Relaxed point defects in SnGe7Te8 (R3m)

Each is one defect in a periodic cell, named by the atoms that it adds and removes. Nearby atoms may have rearranged, and its site needn't be the most stable one. Unless it was free, the lattice is the bulk crystal's, which may come from another functional.

One interstitial Fe atom (FeGe28Sn4Te32, charge +2, atomic moments summing to 3.6 μB), relaxed in r2SCAN+rVV10:
65
Lattice="-8.4153 -4.8586 7.2788 0 9.7171 7.2788 -8.4153 4.8586 -7.2788" pbc="T T T"
Te -8.456 7.208 -5.236
Ge -8.42 2.573 -3.685
Ge -6.452 6.152 -3.624
Te -8.409 4.701 -1.672
Te -10.444 8.338 -1.707
Te -12.627 4.627 -1.636
Te -4.215 4.728 -1.62
Te -6.405 8.367 -1.634
Te -8.416 11.923 -1.616
Sn -8.41 0.082 0.018
Ge -4.211 0.187 -0.046
Ge -10.503 3.777 -0.026
Ge -6.344 3.835 0.015
Ge -8.448 7.406 0.006
Sn -4.211 7.411 0.215
Te -12.632 2.192 1.696
Te -8.387 2.348 2.039
Te -4.213 2.276 1.97
Te -14.734 5.83 1.987
Te -10.524 5.833 1.994
Te -6.337 5.883 2.041
Te -2.087 5.888 2.043
Te -8.426 9.527 2.014
Te -10.531 13.163 1.994
Te -6.314 13.189 2.014
Te -12.629 9.589 2.081
Te -4.213 9.673 2.162
Ge -12.621 -2.276 3.645
Ge -8.411 -2.291 3.59
Ge -4.206 -2.333 3.613
Ge -10.382 1.289 3.647
Ge -6.295 1.388 3.606
Ge -2.122 1.388 3.61
Ge -12.63 5.011 3.556
Ge -10.518 8.654 3.629
Ge -8.416 4.947 3.66
Ge -4.207 5.014 3.663
Ge -6.317 8.704 3.698
Fe -12.627 2.471 4.191
Te -14.676 10.756 5.528
Te -10.585 10.762 5.528
Te -8.434 -0.162 5.604
Te -10.44 3.503 5.643
Te -6.399 3.483 5.569
Te -12.63 7.034 5.635
Te -4.216 7.117 5.644
Te -6.247 10.828 5.582
Te -2.183 10.833 5.582
Te -8.425 7.062 5.659
Ge -12.626 9.717 7.048
Ge -6.326 -1.086 7.244
Sn -8.428 -4.775 7.297
Ge -10.49 -1.02 7.297
Ge -8.385 2.546 7.279
Sn -4.21 2.498 7.301
Ge -14.743 6.225 7.31
Ge -10.506 6.218 7.303
Ge -6.306 6.214 7.282
Ge -2.112 6.214 7.282
Te -8.42 4.665 9.292
Te -10.525 8.326 9.289
Te -6.308 8.305 9.272
Ge -8.413 0.09 10.938
Ge -6.316 3.792 10.904
Ge -10.517 3.846 10.977

One interstitial Fe atom (FeGe28Sn4Te32, charge +4), relaxed in r2SCAN+rVV10:
65
Lattice="-8.4153 -4.8586 7.2788 0 9.7171 7.2788 -8.4153 4.8586 -7.2788" pbc="T T T"
Te -8.421 7.194 -5.221
Ge -8.411 2.564 -3.661
Te -12.661 4.691 -1.718
Te -8.418 4.658 -1.665
Te -4.175 4.694 -1.704
Te -10.447 8.329 -1.73
Te -6.391 8.332 -1.726
Te -8.415 11.924 -1.63
Ge -12.629 0.164 -0.069
Ge -4.2 0.171 -0.051
Ge -8.414 7.426 -0.05
Ge -10.524 3.787 -0.018
Ge -6.308 3.789 -0.009
Sn -12.588 7.321 0.044
Sn -4.244 7.318 0.047
Te -8.423 2.311 1.671
Te -12.66 2.258 1.911
Te -4.191 2.261 1.925
Te -10.513 5.785 2.03
Te -6.333 5.788 2.046
Te -8.411 9.503 1.979
Te -10.518 13.155 1.978
Te -6.312 13.157 1.978
Te -14.708 5.875 2.054
Te -2.126 5.884 2.062
Te -12.644 9.604 2.08
Te -4.185 9.615 2.086
Ge -12.623 -2.315 3.567
Ge -4.198 -2.319 3.564
Ge -8.408 -2.198 3.63
Ge -10.63 1.326 3.601
Ge -6.214 1.35 3.649
Ge -14.744 1.378 3.599
Ge -2.089 1.377 3.599
Ge -8.427 4.852 3.579
Ge -10.512 8.667 3.623
Ge -6.301 8.674 3.634
Ge -12.623 4.962 3.69
Ge -4.208 4.971 3.703
Fe -8.443 2.403 4.18
Te -10.593 10.774 5.53
Te -6.238 10.778 5.543
Te -8.426 -0.021 5.559
Te -8.411 6.92 5.575
Te -12.616 7.071 5.642
Te -14.664 10.832 5.576
Te -2.174 10.837 5.582
Te -10.371 3.484 5.728
Te -6.464 3.474 5.698
Te -4.209 7.076 5.651
Sn -8.411 9.663 7.164
Sn -8.415 -4.757 7.308
Ge -10.536 -0.956 7.273
Ge -6.299 -0.958 7.256
Ge -14.729 6.213 7.287
Ge -10.538 6.2 7.272
Ge -6.273 6.21 7.297
Ge -2.086 6.21 7.292
Ge -8.417 2.646 7.582
Te -6.3 8.349 9.258
Te -10.524 8.37 9.275
Te -8.416 4.749 9.408
Ge -8.412 0.116 10.949
Ge -10.522 3.847 11.011
Ge -6.301 3.842 11.005

One interstitial Fe atom (FeGe28Sn4Te32, atomic moments summing to 2.2 μB), relaxed in r2SCAN+rVV10:
65
Lattice="-8.4153 -4.8586 7.2788 0 9.7171 7.2788 -8.4153 4.8586 -7.2788" pbc="T T T"
Te -8.451 7.238 -5.251
Ge -8.417 2.595 -3.69
Te -6.246 1.152 -1.691
Te -2.178 1.158 -1.694
Te -8.405 4.744 -1.67
Te -10.455 8.361 -1.695
Te -12.624 4.641 -1.644
Te -4.212 4.785 -1.646
Te -6.394 8.414 -1.63
Te -8.418 11.934 -1.613
Ge -4.208 0.212 -0.059
Sn -8.414 0.097 0.012
Ge -10.51 3.782 -0.018
Ge -6.357 3.86 -0.008
Ge -8.446 7.412 -0.022
Sn -4.209 7.411 0.154
Te -12.63 2.227 1.662
Te -4.21 2.303 1.98
Te -8.393 2.371 2.029
Te -14.732 5.82 1.992
Te -10.515 5.827 1.992
Te -8.415 9.562 2.021
Te -10.534 13.188 2.001
Te -6.299 13.217 2.008
Te -6.332 5.914 2.055
Te -2.087 5.92 2.055
Te -12.626 9.602 2.071
Te -4.21 9.704 2.168
Ge -12.618 -2.278 3.621
Ge -8.404 -2.267 3.584
Ge -4.202 -2.31 3.63
Ge -14.766 1.282 3.628
Ge -10.477 1.268 3.616
Ge -6.304 1.415 3.594
Ge -2.105 1.414 3.595
Ge -12.621 4.918 3.585
Ge -8.419 4.945 3.637
Ge -4.204 5.031 3.641
Ge -10.519 8.661 3.622
Ge -6.321 8.723 3.688
Fe -12.624 2.463 4.2
Te -14.672 10.763 5.51
Te -10.583 10.771 5.511
Te -8.434 -0.117 5.606
Te -6.385 3.507 5.58
Te -10.442 3.551 5.649
Te -12.628 7.015 5.595
Te -8.418 7.071 5.663
Te -4.21 7.146 5.656
Ge -12.623 9.733 7.083
Sn -8.418 -4.756 7.292
Ge -6.311 -1.079 7.256
Ge -10.469 -0.997 7.275
Sn -4.209 2.494 7.314
Ge -8.382 2.551 7.253
Ge -14.729 6.206 7.278
Ge -10.517 6.197 7.269
Ge -6.301 6.232 7.28
Ge -2.112 6.233 7.282
Te -8.42 4.702 9.298
Te -6.298 8.328 9.278
Te -10.535 8.351 9.286
Ge -8.406 0.089 10.917
Ge -6.308 3.798 10.899
Ge -10.506 3.867 10.966

One interstitial Fe atom (FeGe28Sn4Te32, charge -2), loosely relaxed in r2SCAN+rVV10:
65
Lattice="-8.4153 -4.8586 7.2788 0 9.7171 7.2788 -8.4153 4.8586 -7.2788" pbc="T T T"
Te -8.417 7.24 -5.222
Ge -8.408 2.591 -3.702
Te -12.643 4.703 -1.651
Te -8.416 4.715 -1.692
Te -4.188 4.705 -1.65
Te -10.464 8.401 -1.743
Te -6.372 8.41 -1.746
Te -8.419 11.986 -1.672
Ge -12.584 0.131 -0.092
Ge -4.238 0.131 -0.095
Ge -10.52 3.816 -0.073
Ge -6.301 3.815 -0.071
Ge -8.41 7.494 -0.079
Te -12.614 2.25 1.949
Te -4.214 2.25 1.945
Te -10.522 5.908 1.899
Te -6.311 5.904 1.9
Te -8.417 2.296 1.954
Te -14.73 5.938 2.014
Te -2.098 5.944 2.008
Te -8.413 9.551 1.974
Te -10.532 13.18 1.99
Te -6.295 13.186 1.989
Te -10.498 -1.357 2.088
Te -6.332 -1.354 2.087
Te -12.646 9.665 2.068
Te -4.191 9.666 2.067
Ge -10.472 1.304 3.539
Ge -6.35 1.306 3.535
Ge -12.605 -2.3 3.612
Ge -4.211 -2.301 3.61
Ge -14.709 1.414 3.584
Ge -2.114 1.412 3.583
Ge -12.575 5.033 3.594
Ge -8.41 4.981 3.555
Ge -4.242 5.034 3.588
Ge -10.537 8.665 3.6
Ge -6.284 8.66 3.608
Ge -8.411 -2.345 3.663
Ge -14.589 8.592 3.742
Ge -2.23 8.59 3.732
Te -10.377 3.556 5.51
Te -6.453 3.563 5.499
Te -8.418 7.064 5.485
Te -10.569 10.791 5.534
Te -6.266 10.786 5.537
Te -12.605 7.112 5.584
Te -4.221 7.111 5.574
Te -14.639 10.83 5.601
Te -2.193 10.836 5.594
Te -8.415 -0.129 5.655
Fe -8.399 4.861 7.035
Ge -10.498 -1.04 7.234
Ge -6.323 -1.041 7.238
Ge -2.142 6.248 7.192
Ge -14.684 6.254 7.193
Sn -8.415 -4.758 7.298
Sn -12.562 2.58 7.253
Sn -4.268 2.577 7.252
Sn -8.415 9.699 7.262
Ge -8.408 2.562 7.365
Ge -10.333 6.079 7.408
Ge -6.48 6.094 7.401
Te -8.409 4.764 9.562
Ge -8.41 0.159 10.876

One interstitial Fe atom (FeGe28Sn4Te32, charge -1, atomic moments summing to 1.6 μB), loosely relaxed in r2SCAN+rVV10:
65
Lattice="-8.4153 -4.8586 7.2788 0 9.7171 7.2788 -8.4153 4.8586 -7.2788" pbc="T T T"
Te -8.416 7.22 -5.212
Ge -8.407 2.58 -3.694
Te -6.372 8.393 -1.752
Te -12.643 4.687 -1.655
Te -8.414 4.708 -1.688
Te -4.189 4.685 -1.656
Te -10.464 8.391 -1.75
Te -8.411 11.965 -1.63
Ge -12.585 0.161 -0.076
Ge -4.237 0.151 -0.08
Ge -10.519 3.814 -0.071
Ge -6.3 3.812 -0.066
Ge -8.412 7.482 -0.098
Sn -8.41 0.014 -0.022
Te -8.419 2.311 1.947
Te -10.524 5.905 1.901
Te -6.306 5.902 1.902
Te -12.616 2.261 1.956
Te -4.216 2.257 1.951
Te -14.73 5.93 1.998
Te -2.089 5.934 1.993
Te -8.41 9.537 1.983
Te -12.651 9.656 2.042
Te -4.173 9.651 2.039
Te -10.526 13.179 1.99
Te -6.296 13.183 1.988
Ge -6.345 1.348 3.538
Ge -10.478 1.358 3.546
Ge -8.408 5.007 3.519
Ge -12.619 -2.314 3.626
Ge -4.199 -2.311 3.622
Ge -14.71 1.403 3.601
Ge -2.115 1.402 3.598
Ge -12.584 5.01 3.577
Ge -4.223 5.026 3.578
Ge -10.531 8.66 3.62
Ge -6.288 8.662 3.633
Ge -8.412 -2.346 3.676
Ge -14.569 8.613 3.732
Ge -2.259 8.592 3.735
Te -8.428 7.084 5.433
Te -10.409 3.525 5.482
Te -6.426 3.535 5.476
Te -10.565 10.785 5.533
Te -6.265 10.783 5.538
Te -12.608 7.118 5.599
Te -4.215 7.125 5.585
Te -14.644 10.814 5.609
Te -2.185 10.82 5.603
Te -8.414 -0.149 5.652
Fe -8.418 4.985 7.071
Ge -10.494 -1.053 7.234
Ge -6.327 -1.049 7.238
Sn -12.582 2.55 7.247
Sn -4.242 2.551 7.247
Ge -14.709 6.241 7.237
Ge -2.124 6.24 7.219
Sn -8.415 -4.763 7.303
Ge -8.395 2.582 7.299
Ge -6.331 6.145 7.427
Ge -10.519 6.187 7.402
Te -10.494 8.32 9.339
Te -6.332 8.325 9.339
Te -8.413 4.755 9.577
Ge -8.406 0.147 10.883

One interstitial Fe atom (FeGe28Sn4Te32, charge +1, atomic moments summing to 2.9 μB), loosely relaxed in r2SCAN+rVV10:
65
Lattice="-8.4153 -4.8586 7.2788 0 9.7171 7.2788 -8.4153 4.8586 -7.2788" pbc="T T T"
Te -8.472 7.216 -5.241
Ge -8.431 2.566 -3.685
Ge -6.437 6.125 -3.652
Te -8.427 4.699 -1.659
Te -10.464 8.338 -1.699
Te -12.628 4.62 -1.62
Te -4.214 4.739 -1.64
Te -6.413 8.357 -1.637
Te -8.423 11.927 -1.61
Ge -4.214 0.192 -0.059
Sn -8.41 0.084 0.015
Ge -10.513 3.765 -0.008
Ge -6.346 3.837 0.002
Ge -8.455 7.409 -0.002
Sn -4.211 7.412 0.195
Te -12.629 2.158 1.734
Te -4.214 2.274 1.974
Te -8.374 2.355 2.037
Te -14.744 5.83 1.99
Te -10.509 5.836 1.993
Te -6.331 5.88 2.038
Te -2.095 5.887 2.041
Te -8.422 9.532 2.015
Te -10.538 13.164 1.992
Te -6.321 13.18 2.019
Te -12.628 9.596 2.074
Te -4.212 9.679 2.166
Ge -8.402 -2.297 3.589
Ge -4.205 -2.324 3.622
Ge -10.393 1.266 3.629
Ge -6.29 1.387 3.606
Ge -2.128 1.387 3.608
Ge -12.628 5.051 3.56
Ge -10.515 8.655 3.622
Ge -12.621 -2.273 3.651
Ge -8.416 4.943 3.669
Ge -4.208 5.017 3.657
Ge -6.319 8.702 3.697
Fe -12.629 2.494 4.24
Te -14.681 10.754 5.509
Te -10.578 10.761 5.51
Te -8.414 -0.166 5.619
Te -10.433 3.495 5.649
Te -6.38 3.482 5.58
Te -12.629 7.044 5.632
Te -6.256 10.834 5.575
Te -2.177 10.837 5.576
Te -8.418 7.069 5.665
Te -4.215 7.12 5.655
Ge -12.626 9.733 7.028
Sn -8.426 -4.772 7.294
Ge -6.317 -1.099 7.265
Ge -10.487 -1.02 7.286
Sn -4.21 2.49 7.305
Ge -8.381 2.551 7.275
Ge -14.752 6.218 7.297
Ge -10.495 6.212 7.291
Ge -6.302 6.218 7.285
Ge -2.117 6.216 7.284
Te -8.425 4.673 9.293
Te -10.519 8.317 9.294
Te -6.302 8.306 9.273
Ge -8.413 0.085 10.946
Ge -6.319 3.794 10.899
Ge -10.516 3.845 10.978

One interstitial Fe atom (FeGe28Sn4Te32, charge +3, atomic moments summing to 4.4 μB), loosely relaxed in r2SCAN+rVV10:
65
Lattice="-8.4153 -4.8586 7.2788 0 9.7171 7.2788 -8.4153 4.8586 -7.2788" pbc="T T T"
Te -8.472 7.21 -5.239
Ge -8.417 2.57 -3.683
Ge -6.506 6.165 -3.687
Te -8.4 4.718 -1.681
Te -10.448 8.348 -1.698
Te -12.627 4.646 -1.638
Te -4.213 4.721 -1.649
Te -6.387 8.372 -1.628
Te -8.419 11.922 -1.614
Sn -8.409 0.064 0.01
Ge -4.21 0.17 -0.04
Ge -10.514 3.79 -0.03
Ge -6.334 3.853 -0.014
Ge -8.453 7.412 0
Sn -4.215 7.415 0.24
Te -12.634 2.178 1.663
Te -8.376 2.345 2.04
Te -4.212 2.269 1.982
Te -14.732 5.828 2.004
Te -10.525 5.832 2.005
Te -6.339 5.871 2.043
Te -2.09 5.877 2.048
Te -8.423 9.531 2.022
Te -10.53 13.163 2.009
Te -6.311 13.207 2.028
Te -12.631 9.603 2.089
Te -4.213 9.674 2.16
Ge -12.619 -2.277 3.636
Ge -8.413 -2.291 3.592
Ge -4.207 -2.33 3.609
Ge -10.325 1.299 3.609
Ge -6.283 1.385 3.618
Ge -2.133 1.386 3.625
Ge -12.626 5.007 3.575
Ge -10.518 8.654 3.628
Ge -8.411 4.952 3.67
Ge -4.21 5.012 3.671
Ge -6.312 8.697 3.701
Fe -12.627 2.357 4.174
Te -14.667 10.76 5.528
Te -10.59 10.764 5.526
Te -8.44 -0.141 5.599
Te -6.397 3.489 5.579
Te -12.629 7.023 5.626
Te -6.243 10.827 5.588
Te -2.185 10.832 5.59
Te -10.459 3.505 5.654
Te -8.423 7.058 5.66
Te -4.214 7.113 5.657
Ge -12.624 9.717 7.042
Ge -6.313 -1.071 7.246
Sn -8.428 -4.792 7.288
Ge -10.503 -1.002 7.262
Sn -4.212 2.511 7.308
Ge -8.378 2.551 7.276
Ge -14.753 6.215 7.3
Ge -10.495 6.212 7.298
Ge -6.304 6.22 7.29
Ge -2.114 6.221 7.293
Te -8.426 4.673 9.301
Te -10.527 8.34 9.301
Te -6.31 8.306 9.285
Ge -8.42 0.094 10.948
Ge -6.319 3.795 10.907
Ge -10.521 3.84 10.98
